Relaxed crystal structures

BaGeIrO6 (P-31c), relaxed in r2SCAN:
{"group": "P-31c", "cell": {"a": 5.109, "c": 11.616}, "sites": [["Ba", "2b", 0, 0, 0], ["Ge", "2c", "1/3", "2/3", 0.25], ["Ir", "2d", "2/3", "1/3", 0.25], ["O", "12i", 0.3794, -0.0039, 0.1584]]}

Ba4CeIr2O12 (R-3m), relaxed in r2SCAN:
{"group": "R-3m", "cell": {"a": 5.859, "c": 28.396}, "sites": [["Ba", "6c", 0, 0, 0.1344], ["Ba", "6c", 0, 0, 0.2857], ["Ce", "3a", 0, 0, 0], ["Ir", "6c", 0, 0, 0.422], ["O", "18h", 0.1566, 0.8434, 0.6212], ["O", "18h", 0.1586, 0.8414, 0.4556]]}

Ba4SnIr2O12 (R-3m), relaxed in r2SCAN:
{"group": "R-3m", "cell": {"a": 5.76, "c": 27.881}, "sites": [["Ba", "6c", 0, 0, 0.132], ["Ba", "6c", 0, 0, 0.2896], ["Sn", "3a", 0, 0, 0], ["Ir", "6c", 0, 0, 0.4196], ["O", "18h", 0.1641, 0.8359, 0.6245], ["O", "18h", 0.1584, 0.8416, 0.4543]]}

Ba4TiIr2O12 (R-3m), relaxed in r2SCAN:
{"group": "R-3m", "cell": {"a": 5.693, "c": 27.686}, "sites": [["Ba", "6c", 0, 0, 0.1315], ["Ba", "6c", 0, 0, 0.2904], ["Ti", "3a", 0, 0, 0], ["Ir", "6c", 0, 0, 0.4178], ["O", "18h", 0.1682, 0.8318, 0.6258], ["O", "18h", 0.1592, 0.8408, 0.4535]]}

Ba4ZrIr2O12 (R-3m), relaxed in r2SCAN:
{"group": "R-3m", "cell": {"a": 5.778, "c": 27.967}, "sites": [["Ba", "6c", 0, 0, 0.1332], ["Ba", "6c", 0, 0, 0.2884], ["Zr", "3a", 0, 0, 0], ["Ir", "6c", 0, 0, 0.4196], ["O", "18h", 0.1624, 0.8376, 0.6239], ["O", "18h", 0.1586, 0.8414, 0.4544]]}

Ba3LaGaIr2O12 (R3m), relaxed in r2SCAN:
{"group": "R3m", "cell": {"a": 5.639, "c": 26.968}, "sites": [["La", "3a", 0, 0, 0.1282], ["Ba", "3a", 0, 0, 0.8711], ["Ba", "3a", 0, 0, 0.2903], ["Ba", "3a", 0, 0, 0.7086], ["Ga", "3a", 0, 0, -0.0009], ["Ir", "3a", 0, 0, 0.4203], ["Ir", "3a", 0, 0, 0.5793], ["O", "9b", 0.1655, 0.8345, 0.6245], ["O", "9b", 0.8272, 0.1728, 0.3794], ["O", "9b", 0.162, 0.838, 0.457], ["O", "9b", 0.8376, 0.1624, 0.5421]]}

BaMnIrO6 (P-31c), relaxed in r2SCAN:
{"group": "P-31c", "cell": {"a": 5.109, "c": 11.469}, "sites": [["Ba", "2b", 0, 0, 0], ["Mn", "2c", "1/3", "2/3", 0.25], ["Ir", "2d", "2/3", "1/3", 0.25], ["O", "12i", 0.38, -0.0057, 0.1582]]}

Ba4PtIr2O12 (C2/m), relaxed in r2SCAN:
{"group": "C2/m", "cell": {"a": 9.926, "b": 5.71, "c": 9.83, "beta": 109.06}, "sites": [["Ba", "4i", 0.1303, 0, 0.3926], ["Ba", "4i", 0.2915, 0, 0.8724], ["Pt", "2a", 0, 0, 0], ["Ir", "4i", 0.4176, 0, 0.2569], ["O", "4i", 0.2017, 0, 0.1395], ["O", "4i", 0.3889, 0, 0.6437], ["O", "8j", 0.0551, 0.2534, 0.8835], ["O", "8j", 0.1233, 0.2613, 0.6357]]}

Ba8CeSnIr4O24 (R-3m), relaxed in r2SCAN:
{"group": "R-3m", "cell": {"a": 5.806, "c": 56.35}, "sites": [["Ce", "3a", 0, 0, 0], ["Sn", "3b", 0, 0, 0.5], ["Ba", "6c", 0, 0, 0.3579], ["Ba", "6c", 0, 0, 0.0681], ["Ba", "6c", 0, 0, 0.8548], ["Ba", "6c", 0, 0, 0.565], ["Ir", "6c", 0, 0, 0.2882], ["Ir", "6c", 0, 0, 0.2091], ["O", "18h", 0.8237, 0.1763, 0.0233], ["O", "18h", 0.5072, 0.4928, 0.0621], ["O", "18h", 0.8308, 0.1692, 0.5208], ["O", "18h", 0.509, 0.491, 0.5595]]}

Ba4TiIr2O12 (R-3m), relaxed in PBE0:
{"group": "R-3m", "cell": {"a": 5.676, "c": 27.728}, "sites": [["Ba", "6c", 0, 0, 0.1308], ["Ba", "6c", 0, 0, 0.2909], ["Ti", "3a", 0, 0, 0], ["Ir", "6c", 0, 0, 0.4174], ["O", "18h", 0.1683, 0.8317, 0.626], ["O", "18h", 0.1584, 0.8416, 0.4524]]}

KBa3Ir2NbO12 (R3m), relaxed in r2SCAN:
{"group": "R3m", "cell": {"a": 5.704, "c": 27.679}, "sites": [["Ba", "3a", 0, 0, 0.133], ["Ba", "3a", 0, 0, 0.8685], ["K", "3a", 0, 0, 0.2896], ["Ba", "3a", 0, 0, 0.7098], ["Nb", "3a", 0, 0, -0.0018], ["Ir", "3a", 0, 0, 0.4183], ["Ir", "3a", 0, 0, 0.5814], ["O", "9b", 0.1681, 0.8319, 0.6258], ["O", "9b", 0.8314, 0.1686, 0.3754], ["O", "9b", 0.159, 0.841, 0.4539], ["O", "9b", 0.8418, 0.1582, 0.5464]]}

Ba4TiIr2O12 (R-3m), relaxed in r2SCAN:
{"group": "R-3m", "cell": {"a": 5.841, "c": 29.031}, "sites": [["Ba", "6c", 0, 0, 0.1222], ["Ba", "6c", 0, 0, 0.2905], ["Ti", "3b", 0, 0, 0.5], ["Ir", "6c", 0, 0, 0.41], ["O", "18h", 0.1568, 0.8432, 0.6226], ["O", "18h", 0.1511, 0.8489, 0.4573]]}

Ba4TiIr2O12 (R-3m), relaxed in r2SCAN:
{"group": "R-3m", "cell": {"a": 5.693, "c": 55.407}, "sites": [["Ba", "3a", 0, 0, 0], ["Ba", "3b", 0, 0, 0.5], ["Ba", "6c", 0, 0, 0.2884], ["Ba", "6c", 0, 0, 0.0804], ["Ba", "6c", 0, 0, 0.2088], ["Ti", "6c", 0, 0, 0.1462], ["Ir", "6c", 0, 0, 0.3552], ["Ir", "6c", 0, 0, 0.437], ["O", "9e", 0.5, 0, 0], ["O", "9d", 0.5, 0, 0.5], ["O", "18h", 0.1742, 0.8258, 0.0395], ["O", "18h", 0.4926, 0.5074, 0.0859], ["O", "18h", 0.1653, 0.8347, 0.1256]]}
